Relaxed structures from a DFT study of these cases:
- an O vacancy with added F near the interface of amorphous SiO2 on amorphous InGaZnO4 (model 2)
- an O vacancy near the interface of amorphous SiO2 on amorphous InGaZnO4 (model 2)

They can include metastable forms and reference structures, such as a clean host or a free molecule. Learned potentials proposed many of the starting structures, and made any amorphous part.

A periodic cell (FGa20In20O150Si35Zn20, charge +2, net moment 1 μB), relaxed in HSE06:
246
Lattice="11 0 0 0 11 0 0 0 26.7144" pbc="T T T"
O 1.346 7.041 0.014
Zn 8.967 1.043 0.125
O 6.93 1.283 0.091
In 0.041 9.057 0.089
O 3.587 9.107 0.168
Zn 10.632 3.446 0.537
O 7.164 3.783 0.506
O 6.757 6.795 0.674
Zn 5.895 10.964 0.926
O 6.898 9.348 0.982
O 9.801 10.542 1.009
Ga 2.6 10.597 1.099
Zn 2.773 7.644 1.27
O 9.963 7.843 1.45
O 9.449 2.319 1.627
Zn 2.285 2.743 1.662
O 4.032 6.276 1.719
O 4.281 0.034 1.849
Zn 0.056 6.29 1.771
O 1.513 9.27 1.833
O 0.869 4.238 1.934
O 9.045 5.218 1.929
O 1.708 0.968 2.111
Zn 10.7 0.882 2.224
In 8.647 9.196 2.301
In 7.884 3.32 2.543
In 5.833 6.594 2.519
O 1.573 6.898 2.918
O 3.41 3.391 3.041
In 2.935 5.369 3.268
O 6.587 1.973 3.442
O 7.571 7.564 3.422
Ga 4.563 10.304 3.526
O 8.86 10.845 3.537
O 6.792 5.044 3.6
Ga 8.606 5.918 3.62
Ga 1.613 8.65 3.616
In 0.046 3.917 3.837
O 3.501 8.833 3.826
O 6.34 10.134 3.911
Zn 4.798 2.448 3.979
O 0.248 1.858 4.112
Zn 1.995 1.032 4.226
O 9.046 3.806 4.314
O 10.304 6.098 4.307
O 4.522 6.333 4.437
Ga 7.36 0.647 4.488
O 3.897 0.678 4.562
O 0.925 10.128 4.681
Zn 10.24 0.333 4.835
Zn 6.709 8.498 5.011
O 1.65 4.733 5.119
O 9.597 8.616 5.102
Ga 5.817 5.166 5.283
Ga 3.721 7.749 5.477
O 1.755 7.81 5.529
O 4.637 3.692 5.597
O 8.73 1.167 5.757
O 8.603 8.907 5.91
Ga 2.854 3.709 6.141
In 0.318 6.292 6.121
O 5.041 9.018 6.059
O 6.617 6.743 6.174
O 6.24 0.983 6.308
O 2.36 1.912 6.254
In 9.01 3.234 6.347
O 7.086 4.252 6.391
Ga 1.182 9.433 6.425
In 4.373 0.075 6.563
F 0.097 0.15 6.968
O 9.554 5.361 7.088
O 3.889 6.742 7.061
Zn 6.109 2.789 7.267
Ga 7.745 5.803 7.337
O 2.675 9.982 7.293
O 10.84 3.099 7.386
Zn 7.871 0.598 7.454
Ga 0.998 1.728 7.463
O 10.97 8.482 7.54
Zn 5.518 7.718 7.578
Ga 9.165 8.77 7.779
O 2.82 4.162 7.91
O 8.043 2.426 8.154
O 1.031 6.139 8.194
Ga 2.929 5.996 8.41
O 8.169 7.408 8.385
O 4.413 0.648 8.619
Zn 10.858 4.609 8.646
O 8.5 10.227 8.598
Zn 3.35 2.592 8.941
O 5.387 3.11 9.017
O 1.659 1.524 9.13
O 7.149 5.286 9.072
O 5.4 8.788 9.095
In 3.521 9.758 9.218
Ga 0.663 7.885 9.311
O 2.541 7.79 9.588
O 4.157 5.825 9.832
Ga 8.58 2.754 9.865
Ga 8.647 6.203 9.87
Ga 5.624 4.687 9.953
O 0.432 9.63 10.113
Zn 9.741 10.611 10.106
O 9.939 1.547 10.16
O 9.464 4.436 10.171
O 10.239 7.171 10.205
In 5.27 1.388 10.449
Ga 0.657 2.023 10.578
In 6.79 8.856 10.574
O 3.718 2.7 10.894
O 1.026 3.819 10.911
O 7.328 2.159 11.117
O 3.427 10.586 11.1
Ga 3.66 7.091 11.199
O 7.826 7.094 11.256
O 6.012 10.678 11.361
O 8.59 9.726 11.495
Ga 2.714 3.915 11.736
O 5.915 4.764 11.767
In 1.516 10.144 11.791
O 5.277 7.902 11.929
Zn 10.57 4.676 11.978
O 0.881 1.131 12.148
O 2.988 5.683 12.287
In 9.608 7.983 12.276
O 2.674 8.273 12.321
In 7.534 0.401 12.518
Zn 6.894 3.396 12.706
O 10.753 6.354 12.802
In 6.68 6.377 12.877
In 4.288 9.676 12.851
Zn 1.427 7.065 13.238
O 0.262 9.086 13.32
O 6.159 1.853 13.525
O 2.566 3.43 13.493
O 10.314 3.471 13.638
O 8.055 4.729 13.582
O 2.401 10.491 13.832
O 8.96 0.658 13.853
In 0.924 2.123 13.95
O 8.137 7.601 13.86
O 5.58 10.501 14.194
In 3.428 5.082 14.336
O 5.244 6.223 14.447
Si 1.094 9.861 14.52
Si 9.153 4.089 14.623
Si 5.583 1.006 14.796
O 0.139 0.081 15.024
O 2.134 6.517 15.096
Si 9.499 10.964 15.175
O 4.13 1.549 15.254
Si 8.141 8.104 15.402
O 8.971 9.47 15.38
O 8.292 3.001 15.452
O 3.994 8.242 15.618
Si 5.268 7.248 15.744
O 1.624 2.465 15.781
O 9.842 5.011 15.777
O 6.571 8.158 15.817
O 1.401 8.912 15.774
O 6.576 1.142 16.073
Si 2.493 7.773 16.077
Si 3.148 2.414 16.184
O 3.847 3.992 16.194
O 9.159 0.768 16.516
Si 7.963 1.841 16.524
O 8.818 7.204 16.529
O 5.056 6.234 16.98
Si 9.391 5.825 17.112
Si 4.645 4.748 17.456
O 2.533 7.496 17.642
O 3.182 1.935 17.707
O 5.931 3.897 17.813
O 8.252 5.04 17.937
O 7.957 2.401 18.027
O 10.555 6.183 18.168
O 0.765 0.784 18.445
Si 7.388 3.817 18.519
O 3.664 4.821 18.702
Si 2.038 1.762 18.829
Si 2.57 7.917 19.205
O 1.432 3.186 19.282
O 9.882 9.778 19.276
O 2.975 9.458 19.424
Si 10.869 0.05 19.592
Si 10.857 6.549 19.725
O 1.131 7.528 19.791
O 2.907 1.067 20.009
O 3.649 7.057 20.019
O 7.316 3.838 20.116
Si 3.8 5.471 20.188
O 9.933 1.131 20.375
O 0.127 5.145 20.502
O 9.697 7.427 20.451
Si 2.568 10.579 20.528
Si 9.308 8.99 20.617
Si 1.269 4.004 20.666
O 0.973 10.503 20.657
O 5.253 5.278 20.786
O 7.723 9.044 20.993
O 2.649 4.764 21.06
Si 6.497 4.459 21.359
Si 9.407 0.587 21.813
O 0.99 2.883 21.796
O 7.79 0.527 21.947
O 9.836 9.978 21.853
O 3.228 10.377 21.959
O 7.429 5.481 22.155
O 5.892 3.27 22.262
Si 7.287 9.992 22.261
O 5.702 9.836 22.375
O 10.051 1.52 22.96
Si 4.421 10.567 22.999
Si 0.473 2.267 23.177
O 4.833 1.091 23.303
O 9.676 4.992 23.379
Si 8.305 5.869 23.44
O 8.876 7.388 23.369
Si 5.293 2.599 23.57
O 7.903 9.706 23.751
O 1.401 1.208 24.007
O 3.949 3.338 24.161
O 0.498 3.472 24.247
O 0.987 6.004 24.355
Si 8.936 8.633 24.395
O 3.928 9.902 24.381
Si 10.814 4.895 24.486
O 6.43 2.72 24.731
O 7.512 5.576 24.789
O 3.24 7.354 24.916
O 10.368 9.137 24.877
Si 4.055 8.673 25.399
Si 2.106 6.337 25.468
O 5.639 8.347 25.505
Si 1.206 1.249 25.621
Si 3.462 3.474 25.683
O 8.244 8.113 25.805
O 2.827 4.931 25.948
O 10.218 4.907 26.022
O 10.768 1.761 26.152
O 2.326 2.383 26.238
Si 6.308 2.737 26.338
O 1.571 10.813 26.266
Si 6.828 8.181 26.551
O 4.718 3.035 26.652
In 8.267 5.526 26.659

A periodic cell (FGa20In20O150Si35Zn20, charge +2, net moment 1 μB), relaxed in HSE06:
246
Lattice="11 0 0 0 11 0 0 0 26.7144" pbc="T T T"
In 8.361 5.652 0.017
In 10.987 9.036 0.041
O 3.538 9.043 0.135
Zn 9 1.153 0.178
O 6.954 1.409 0.172
Zn 10.759 3.519 0.568
O 7.21 3.891 0.561
O 6.74 6.831 0.686
Zn 5.88 0.052 0.895
O 6.819 9.402 0.887
O 9.757 10.576 1.003
Ga 2.565 10.515 1.057
Zn 2.663 7.568 1.208
O 9.789 7.872 1.346
O 9.556 2.409 1.739
Zn 2.44 2.579 1.66
O 3.946 6.222 1.67
O 4.229 0.054 1.761
O 1.442 9.214 1.817
O 1.046 4.079 1.996
O 1.715 0.874 2.14
O 9.082 5.304 2.052
Zn 10.718 0.802 2.232
In 8.503 9.233 2.228
Zn 10.725 6.537 2.304
In 5.75 6.519 2.481
In 7.918 3.372 2.58
O 1.5 6.855 2.929
O 3.502 3.32 3.038
In 2.828 5.251 3.15
O 7.447 7.58 3.382
Ga 4.488 10.301 3.434
O 6.658 2.009 3.487
O 6.773 5.027 3.621
Ga 1.601 8.616 3.611
O 8.816 10.728 3.597
In 0.067 3.634 3.745
O 6.266 10.184 3.745
Ga 8.506 5.954 3.774
O 3.475 8.796 3.754
Zn 4.852 2.409 4.028
O 0.191 1.647 4.13
Zn 1.976 0.929 4.26
O 9.159 3.981 4.379
O 4.455 6.247 4.383
O 10.097 6.619 4.399
O 3.883 0.641 4.548
Ga 7.338 0.604 4.503
O 0.879 10.011 4.72
Zn 6.541 8.509 4.843
Zn 10.181 0.153 4.905
O 1.541 4.647 5.063
Ga 5.763 5.142 5.303
Ga 3.697 7.653 5.433
O 1.777 7.734 5.538
O 4.612 3.654 5.625
O 8.737 1.183 5.755
O 4.969 8.966 5.979
O 8.96 9.052 6.018
Ga 2.808 3.664 6.102
In 0.278 6.233 6.092
O 6.621 6.715 6.12
O 7.748 9.541 6.104
O 2.303 1.873 6.208
O 6.24 0.954 6.276
In 9.025 3.212 6.382
O 7.089 4.222 6.372
In 4.391 0.029 6.539
Ga 1.238 9.36 6.454
F 0.101 0.096 6.992
O 3.943 6.673 7.037
O 9.566 5.318 7.088
Zn 6.127 2.752 7.264
Ga 7.753 5.796 7.299
O 2.702 9.976 7.305
O 10.842 3.056 7.433
Zn 7.894 0.529 7.462
Ga 0.992 1.678 7.473
Zn 5.549 7.728 7.518
O 0.058 8.438 7.584
O 2.806 4.107 7.872
Ga 9.276 8.761 7.919
O 8.04 2.372 8.167
O 1.069 6.1 8.192
O 8.199 7.391 8.342
Ga 2.959 5.934 8.374
O 4.446 0.644 8.596
Zn 10.915 4.576 8.677
O 8.549 10.21 8.707
Zn 3.373 2.562 8.92
O 5.402 3.101 9.009
O 7.159 5.283 9.039
O 5.444 8.795 9.042
O 1.687 1.485 9.128
In 3.567 9.758 9.224
Ga 0.728 7.857 9.337
O 2.594 7.792 9.592
O 4.152 5.784 9.82
Ga 8.658 6.189 9.841
Ga 8.599 2.733 9.868
Ga 5.645 4.682 9.932
O 9.975 1.555 10.182
O 9.473 4.429 10.167
O 10.238 7.191 10.158
O 0.459 9.604 10.156
Zn 9.785 10.624 10.189
In 5.298 1.391 10.443
In 6.84 8.872 10.526
Ga 0.701 2.019 10.575
O 3.723 2.683 10.88
O 1.052 3.823 10.885
O 7.345 2.152 11.123
O 3.463 10.591 11.101
Ga 3.681 7.085 11.182
O 7.85 7.096 11.227
O 6.04 10.672 11.337
O 8.611 9.723 11.544
Ga 2.743 3.923 11.719
O 5.943 4.766 11.744
In 1.558 10.143 11.808
O 5.306 7.902 11.886
Zn 10.586 4.666 11.967
O 0.913 1.13 12.149
O 3.015 5.686 12.279
In 9.63 7.978 12.266
O 2.714 8.273 12.326
In 7.528 0.386 12.547
Zn 6.919 3.4 12.693
O 10.795 6.359 12.757
In 4.328 9.666 12.839
In 6.697 6.385 12.851
Zn 1.447 7.089 13.252
O 0.299 9.067 13.341
O 6.162 1.873 13.525
O 2.583 3.438 13.478
O 10.334 3.481 13.633
O 8.073 4.732 13.573
O 2.429 10.489 13.84
O 8.975 0.684 13.855
In 0.944 2.132 13.942
O 8.162 7.587 13.85
O 5.624 10.516 14.171
In 3.44 5.09 14.33
O 5.258 6.234 14.427
Si 1.12 9.864 14.533
Si 9.168 4.096 14.617
Si 5.598 1.018 14.794
O 0.154 0.085 15.019
O 2.156 6.53 15.109
Si 9.513 10.976 15.171
O 4.138 1.534 15.258
Si 8.162 8.106 15.387
O 8.979 9.481 15.357
O 8.312 3.009 15.453
O 4.02 8.249 15.623
Si 5.29 7.247 15.732
O 1.641 2.482 15.772
O 9.854 5.023 15.768
O 6.592 8.159 15.8
O 1.43 8.929 15.797
O 6.588 1.158 16.072
Si 2.521 7.786 16.093
Si 3.163 2.417 16.181
O 3.878 3.987 16.185
O 9.168 0.772 16.517
Si 7.979 1.853 16.526
O 8.841 7.22 16.524
O 5.084 6.227 16.964
Si 9.402 5.834 17.106
Si 4.656 4.752 17.456
O 3.182 1.943 17.704
O 2.57 7.522 17.661
O 5.931 3.904 17.861
O 8.255 5.053 17.925
O 7.968 2.417 18.029
O 10.566 6.183 18.163
O 0.762 0.783 18.429
Si 7.404 3.832 18.535
O 3.645 4.843 18.677
Si 2.028 1.767 18.818
Si 2.584 7.923 19.231
O 1.411 3.187 19.271
O 9.876 9.781 19.256
O 2.998 9.457 19.48
Si 10.863 0.051 19.576
Si 10.859 6.555 19.722
O 1.134 7.533 19.791
O 2.894 1.079 20.001
O 3.651 7.046 20.047
O 7.364 3.865 20.137
Si 3.794 5.456 20.178
O 9.928 1.132 20.36
O 9.69 7.432 20.433
O 0.124 5.152 20.503
Si 2.558 10.601 20.548
Si 9.291 8.993 20.592
O 0.962 10.506 20.646
Si 1.257 4 20.66
O 5.249 5.229 20.756
O 7.7 9.054 20.947
O 2.646 4.744 21.049
Si 6.499 4.452 21.371
Si 9.394 0.585 21.795
O 0.973 2.881 21.79
O 9.814 9.974 21.834
O 7.776 0.535 21.91
O 3.187 10.466 22.002
O 7.36 5.495 22.216
Si 7.248 10.006 22.208
O 5.912 3.25 22.271
O 5.658 9.88 22.307
O 10.04 1.507 22.95
Si 4.414 10.608 23.011
Si 0.456 2.263 23.171
O 4.871 1.107 23.378
O 9.62 4.961 23.387
O 8.86 7.382 23.367
Si 8.273 5.87 23.482
Si 5.32 2.625 23.607
O 7.835 9.696 23.701
O 1.389 1.22 24.015
O 3.972 3.376 24.171
O 0.47 3.466 24.242
O 0.934 6.005 24.27
Si 8.884 8.653 24.361
O 3.935 9.923 24.388
Si 10.78 4.887 24.474
O 6.45 2.786 24.774
O 3.208 7.359 24.79
O 10.3 9.196 24.843
O 7.539 5.604 24.869
Si 2.051 6.383 25.371
Si 4.015 8.65 25.355
O 5.586 8.277 25.455
Si 1.218 1.273 25.63
Si 3.465 3.539 25.684
O 8.193 8.14 25.774
O 2.757 4.972 25.896
O 10.232 4.91 26.028
O 10.806 1.817 26.208
O 2.383 2.379 26.236
O 1.541 10.818 26.252
Si 6.334 2.861 26.382
Si 6.769 8.187 26.509
O 1.303 7.157 26.581
O 4.737 3.176 26.674

A periodic cell (FGa20In20O150Si35Zn20, charge +1), relaxed in HSE06:
246
Lattice="11 0 0 0 11 0 0 0 26.7144" pbc="T T T"
In 8.356 5.64 0.046
In 10.968 9.014 0.046
O 3.513 9.034 0.136
Zn 9.003 1.139 0.19
O 6.942 1.39 0.184
Zn 10.748 3.49 0.599
O 7.206 3.874 0.574
O 6.733 6.828 0.697
O 6.796 9.396 0.884
Zn 5.87 0.056 0.963
O 9.73 10.536 0.957
Ga 2.52 10.506 1.084
Zn 2.665 7.554 1.224
O 9.768 7.843 1.34
Zn 2.403 2.522 1.712
O 3.959 6.215 1.676
O 4.187 0.046 1.774
O 9.547 2.387 1.764
O 1.421 9.18 1.824
O 1.038 4.041 2.022
O 9.084 5.287 2.051
O 1.62 0.84 2.163
In 8.482 9.222 2.229
Zn 10.727 6.526 2.309
Zn 10.567 0.721 2.374
In 5.751 6.556 2.515
In 7.909 3.354 2.609
O 1.506 6.824 2.934
O 3.517 3.294 3.028
In 2.838 5.221 3.145
O 7.462 7.587 3.4
Ga 4.498 10.272 3.444
O 6.657 1.972 3.489
O 8.889 10.811 3.488
O 6.778 5.033 3.625
Ga 1.603 8.587 3.621
O 3.482 8.76 3.719
O 6.289 10.174 3.672
In 0.073 3.564 3.774
Ga 8.518 5.948 3.773
Zn 4.857 2.38 4.046
Zn 1.934 0.85 4.256
O 0.167 1.602 4.254
O 9.169 4.005 4.378
O 4.457 6.238 4.382
O 10.106 6.636 4.389
O 3.85 0.617 4.525
Ga 7.366 0.553 4.52
O 0.917 9.992 4.729
Zn 6.656 8.559 4.937
Zn 10.112 0.038 5.036
O 1.548 4.621 5.068
Ga 5.771 5.152 5.304
Ga 3.717 7.661 5.415
O 1.792 7.718 5.541
O 4.616 3.667 5.615
O 8.707 1.264 5.729
O 9.107 9.36 5.929
O 4.949 9.002 5.953
O 7.73 9.82 5.97
Ga 2.823 3.663 6.114
In 0.282 6.223 6.07
O 6.627 6.745 6.116
O 6.157 1.029 6.265
O 2.373 1.858 6.269
In 9.023 3.221 6.387
O 7.089 4.256 6.386
In 4.337 0.08 6.538
Ga 1.246 9.338 6.465
F 0.127 0.111 7.04
O 3.955 6.684 7.029
O 9.572 5.312 7.076
Zn 6.123 2.773 7.258
Ga 7.768 5.831 7.288
O 2.696 9.978 7.325
Zn 7.822 0.494 7.392
O 10.855 3.063 7.437
Ga 1.01 1.69 7.483
Zn 5.542 7.769 7.487
O 0.037 8.459 7.586
Ga 9.212 8.847 7.706
O 2.817 4.126 7.882
O 8.03 2.354 8.162
O 1.067 6.113 8.168
O 8.279 7.416 8.3
Ga 2.959 5.961 8.366
O 4.439 0.662 8.618
Zn 10.913 4.593 8.659
O 8.461 10.178 8.722
Zn 3.376 2.577 8.929
O 5.415 3.133 9.014
O 7.168 5.345 9.034
O 5.447 8.801 9.032
O 1.69 1.504 9.149
In 3.576 9.764 9.225
Ga 0.699 7.868 9.315
O 2.58 7.8 9.583
Ga 8.607 2.733 9.844
O 4.152 5.801 9.816
Ga 8.691 6.224 9.818
Ga 5.66 4.721 9.918
Zn 9.783 10.615 10.118
O 9.972 1.548 10.183
O 9.472 4.43 10.152
O 10.311 7.104 10.228
O 0.443 9.595 10.169
In 5.323 1.419 10.428
In 6.92 8.939 10.432
Ga 0.69 2.027 10.584
O 3.738 2.692 10.891
O 1.051 3.828 10.91
O 7.36 2.174 11.125
O 3.46 10.591 11.103
Ga 3.682 7.101 11.168
O 7.868 7.145 11.195
O 6.062 10.689 11.315
O 8.645 9.749 11.543
Ga 2.749 3.928 11.721
O 5.957 4.796 11.735
In 1.556 10.147 11.807
Zn 10.584 4.706 11.946
O 5.309 7.92 11.861
O 0.914 1.136 12.157
O 3.019 5.695 12.274
In 9.648 7.986 12.257
O 2.712 8.276 12.325
In 7.561 0.409 12.514
Zn 6.923 3.426 12.687
In 6.694 6.436 12.81
O 10.776 6.356 12.832
In 4.351 9.67 12.806
Zn 1.448 7.093 13.243
O 0.303 9.075 13.349
O 6.18 1.882 13.517
O 2.597 3.45 13.487
O 10.328 3.487 13.627
O 8.069 4.755 13.582
O 8.158 7.612 13.841
O 2.437 10.493 13.841
O 8.968 0.678 13.872
In 0.944 2.152 13.935
O 5.618 10.521 14.164
In 3.457 5.112 14.315
O 5.269 6.258 14.42
Si 1.13 9.873 14.534
Si 9.167 4.104 14.61
Si 5.607 1.024 14.777
O 0.16 0.088 15.029
O 2.17 6.538 15.111
O 4.15 1.551 15.245
Si 9.521 10.973 15.18
Si 8.167 8.108 15.383
O 8.999 9.475 15.384
O 8.312 3.016 15.451
O 4.028 8.261 15.641
Si 5.299 7.26 15.73
O 1.643 2.484 15.77
O 9.861 5.01 15.779
O 6.599 8.173 15.809
O 1.44 8.939 15.804
O 6.59 1.159 16.064
Si 2.528 7.793 16.095
Si 3.169 2.428 16.165
O 3.882 3.999 16.179
O 9.171 0.776 16.522
Si 7.979 1.855 16.517
O 8.832 7.203 16.517
O 5.094 6.232 16.961
Si 9.403 5.826 17.107
Si 4.661 4.758 17.449
O 3.189 1.949 17.691
O 2.568 7.518 17.663
O 5.936 3.911 17.857
O 8.267 5.048 17.948
O 7.963 2.413 18.025
O 10.57 6.186 18.161
O 0.77 0.777 18.42
Si 7.404 3.826 18.539
O 3.652 4.843 18.674
Si 2.037 1.764 18.803
Si 2.588 7.913 19.233
O 9.889 9.771 19.25
O 1.415 3.179 19.266
O 3.001 9.449 19.482
Si 10.87 0.047 19.568
Si 10.863 6.545 19.721
O 1.142 7.517 19.8
O 2.908 1.073 19.982
O 3.66 7.04 20.046
O 7.348 3.844 20.142
Si 3.795 5.448 20.178
O 9.929 1.126 20.347
O 9.695 7.426 20.432
O 0.12 5.137 20.497
Si 2.567 10.601 20.542
Si 9.298 8.988 20.587
O 0.971 10.511 20.641
Si 1.256 3.986 20.658
O 5.242 5.213 20.77
O 7.706 9.051 20.937
O 2.641 4.74 21.042
Si 6.488 4.424 21.385
Si 9.396 0.581 21.784
O 0.981 2.862 21.785
O 9.822 9.972 21.823
O 7.778 0.528 21.894
O 3.199 10.474 21.993
O 7.352 5.459 22.234
Si 7.253 10 22.202
O 5.893 3.224 22.28
O 5.662 9.869 22.302
O 10.04 1.504 22.937
Si 4.418 10.59 23.017
Si 0.46 2.252 23.173
O 4.882 1.081 23.402
O 9.616 4.953 23.4
O 8.825 7.369 23.357
Si 8.262 5.852 23.499
Si 5.314 2.605 23.63
O 7.849 9.697 23.689
O 1.38 1.204 24.021
O 3.96 3.346 24.188
O 0.477 3.462 24.23
O 0.924 5.992 24.287
Si 8.876 8.635 24.36
O 3.919 9.886 24.373
Si 10.773 4.871 24.491
O 6.447 2.778 24.788
O 3.196 7.335 24.8
O 10.307 9.142 24.829
O 7.539 5.593 24.89
Si 2.042 6.361 25.39
Si 3.997 8.63 25.366
O 5.568 8.256 25.457
Si 1.198 1.258 25.64
Si 3.452 3.51 25.706
O 8.171 8.143 25.767
O 2.748 4.947 25.907
O 10.224 4.879 26.04
O 10.782 1.817 26.184
O 2.368 2.354 26.25
O 1.52 10.803 26.258
Si 6.33 2.843 26.402
Si 6.752 8.18 26.514
O 1.297 7.13 26.601
O 4.73 3.152 26.684

A periodic cell (FGa20In20O150Si35Zn20, charge -1), relaxed in HSE06:
246
Lattice="11 0 0 0 11 0 0 0 26.7144" pbc="T T T"
In 8.337 5.737 0.027
O 6.95 1.434 0.129
In 0.016 9.095 0.059
O 3.533 9.118 0.122
Zn 9.005 1.187 0.21
O 7.222 3.933 0.49
Zn 10.69 3.553 0.608
O 6.709 6.913 0.705
O 6.846 9.489 0.88
Zn 5.898 0.141 0.99
O 9.765 10.6 0.965
Ga 2.546 10.591 1.123
Zn 2.676 7.635 1.236
O 9.791 7.902 1.294
O 9.482 2.436 1.729
O 3.993 6.336 1.684
O 4.233 0.083 1.805
Zn 2.319 2.63 1.752
O 1.469 9.235 1.814
O 0.96 4.121 2.002
O 9.048 5.379 2.008
O 1.637 0.913 2.16
In 8.541 9.283 2.244
Zn 10.745 6.585 2.279
Zn 10.559 0.797 2.438
In 7.892 3.491 2.566
In 5.745 6.736 2.585
O 3.552 3.436 2.902
O 1.524 6.898 2.916
In 2.899 5.347 3.203
O 6.604 2.086 3.37
O 7.49 7.716 3.395
Ga 4.564 10.358 3.499
O 8.931 10.878 3.508
O 6.763 5.136 3.604
Ga 1.644 8.66 3.653
O 3.54 8.862 3.748
O 6.369 10.283 3.732
In 0.084 3.663 3.815
Ga 8.495 6.044 3.765
Zn 4.8 2.483 4
O 0.134 1.694 4.201
Zn 1.897 0.886 4.338
O 9.149 4.136 4.326
O 10.086 6.802 4.283
Ga 7.37 0.743 4.412
O 4.462 6.373 4.399
O 3.87 0.712 4.534
O 0.888 10.068 4.632
O 1.564 4.719 5.006
Zn 6.959 8.754 5.078
Zn 10.063 0.127 5.152
Ga 5.755 5.24 5.315
O 4.558 3.771 5.512
Ga 3.756 7.843 5.483
O 1.8 7.861 5.496
O 8.627 1.433 5.621
In 0.281 6.425 5.93
O 5.141 9.098 5.947
O 6.723 6.785 6.013
Ga 2.789 3.73 6.109
O 8.386 9.67 6.066
O 2.287 1.949 6.206
O 6.198 1.032 6.269
In 8.958 3.351 6.353
O 7.021 4.296 6.433
In 4.377 0.087 6.534
Ga 1.073 9.561 6.511
O 0.026 0.092 6.909
O 9.522 5.459 6.907
O 4.091 6.804 7.015
O 2.779 9.825 7.125
Zn 7.913 0.465 7.3
Zn 6.202 2.74 7.308
O 10.817 3.171 7.285
Ga 7.767 5.939 7.322
Ga 0.847 1.65 7.371
Zn 5.708 7.869 7.488
O 10.816 8.43 7.538
Ga 8.98 8.901 7.601
O 2.92 4.245 7.849
O 1.194 6.208 7.825
O 8.085 2.307 8.166
Ga 3.037 6.087 8.304
O 7.918 7.585 8.299
Zn 10.965 4.741 8.352
O 4.314 0.635 8.589
O 8.326 10.178 8.813
Zn 3.358 2.647 8.88
O 1.591 1.851 9.017
O 5.415 3.051 9.022
O 7.217 5.233 9.016
O 5.287 8.757 9.095
In 3.402 9.723 9.146
Ga 0.508 7.567 9.196
F 1.32 10.294 9.474
O 10.378 6.103 9.63
O 2.436 7.634 9.568
O 4.236 5.805 9.774
Ga 8.537 2.446 9.927
Ga 5.664 4.64 9.902
Ga 8.641 5.734 10.078
O 9.958 1.303 10.174
Zn 9.708 10.386 10.184
In 6.932 8.848 10.306
In 5.192 1.252 10.417
Ga 0.655 1.886 10.556
O 10.837 8.73 10.618
O 9.022 4.039 10.775
O 3.722 2.657 10.865
O 7.221 1.896 11.133
O 0.957 3.626 11.145
Ga 3.702 7.014 11.134
O 3.38 10.51 11.088
O 8.003 7.038 11.198
O 5.93 10.524 11.331
O 8.477 9.668 11.633
In 1.458 9.893 11.645
O 6.031 4.719 11.71
Ga 2.691 3.805 11.75
O 5.328 7.789 11.886
O 0.876 0.908 12.103
Zn 10.467 4.504 12.076
O 3.015 5.589 12.248
In 9.64 7.993 12.31
O 2.709 8.176 12.275
In 7.397 0.242 12.593
Zn 7.038 3.319 12.587
O 10.761 6.29 12.657
In 4.344 9.625 12.72
In 6.728 6.363 12.79
Zn 1.432 6.969 13.145
O 0.33 8.964 13.381
O 2.667 3.327 13.528
O 6.199 1.897 13.611
O 8.086 4.626 13.667
O 10.347 3.321 13.767
O 2.461 10.423 13.821
O 8.86 0.538 13.933
In 0.998 1.981 13.866
O 8.178 7.502 13.887
O 5.639 10.492 14.121
In 3.493 5.047 14.269
O 5.299 6.18 14.421
Si 1.163 9.81 14.507
Si 9.171 3.97 14.694
Si 5.624 0.974 14.804
O 0.15 0.006 14.998
O 2.177 6.47 15.065
Si 9.516 10.864 15.199
O 4.163 1.45 15.303
Si 8.169 8.013 15.417
O 9.059 9.342 15.446
O 8.322 2.925 15.59
O 4.039 8.18 15.637
O 1.641 2.358 15.738
Si 5.315 7.191 15.716
O 9.879 4.931 15.824
O 6.594 8.134 15.811
O 1.464 8.894 15.803
Si 2.528 7.722 16.049
O 6.591 1.028 16.118
Si 3.162 2.37 16.143
O 3.886 3.943 16.163
O 9.181 0.644 16.57
Si 7.979 1.714 16.581
O 8.75 7.082 16.581
O 5.135 6.164 16.958
Si 9.397 5.731 17.142
Si 4.683 4.689 17.424
O 2.558 7.438 17.627
O 3.18 1.966 17.697
O 5.948 3.829 17.85
O 8.316 4.899 18
O 7.925 2.257 18.103
O 10.555 6.153 18.189
O 0.76 0.785 18.409
Si 7.402 3.704 18.558
O 3.681 4.802 18.658
Si 2.027 1.77 18.794
Si 2.585 7.895 19.174
O 1.408 3.183 19.274
O 9.867 9.78 19.253
O 3.002 9.435 19.407
Si 10.869 0.043 19.553
Si 10.869 6.549 19.731
O 1.139 7.535 19.77
O 2.893 1.06 19.969
O 3.651 7.032 20.005
Si 3.825 5.446 20.141
O 7.331 3.772 20.161
O 9.961 1.137 20.348
O 0.161 5.158 20.528
O 9.711 7.438 20.451
Si 2.571 10.571 20.491
Si 9.307 8.999 20.604
O 0.976 10.468 20.598
Si 1.286 3.995 20.666
O 5.288 5.269 20.72
O 2.689 4.73 21.028
O 7.718 9.066 20.962
Si 6.494 4.442 21.37
Si 9.418 0.604 21.786
O 1.011 2.873 21.791
O 9.84 9.993 21.828
O 7.799 0.555 21.88
O 3.217 10.42 21.932
O 7.388 5.467 22.198
Si 7.27 10.033 22.217
O 5.831 3.283 22.262
O 5.681 9.907 22.307
O 10.052 1.54 22.93
Si 4.405 10.612 22.984
Si 0.47 2.29 23.186
O 4.822 1.128 23.321
O 8.808 7.427 23.336
O 9.652 5.035 23.373
Si 8.276 5.896 23.475
Si 5.266 2.641 23.606
O 7.872 9.755 23.702
O 1.383 1.245 24.032
O 3.925 3.381 24.177
O 0.477 3.518 24.212
O 0.963 6.037 24.282
O 3.904 9.932 24.343
Si 8.886 8.672 24.371
Si 10.791 4.936 24.487
O 6.425 2.792 24.734
O 3.238 7.385 24.799
O 10.32 9.167 24.832
O 7.541 5.627 24.853
Si 2.076 6.418 25.394
O 5.597 8.368 25.447
Si 4.014 8.698 25.367
Si 1.2 1.315 25.66
Si 3.451 3.556 25.711
O 8.169 8.166 25.759
O 2.777 5.005 25.907
O 10.215 4.949 26.016
O 10.776 1.877 26.165
O 2.36 2.418 26.242
O 1.54 10.864 26.27
Si 6.341 2.886 26.355
Si 6.76 8.263 26.531
O 4.747 3.188 26.648
O 1.326 7.199 26.584
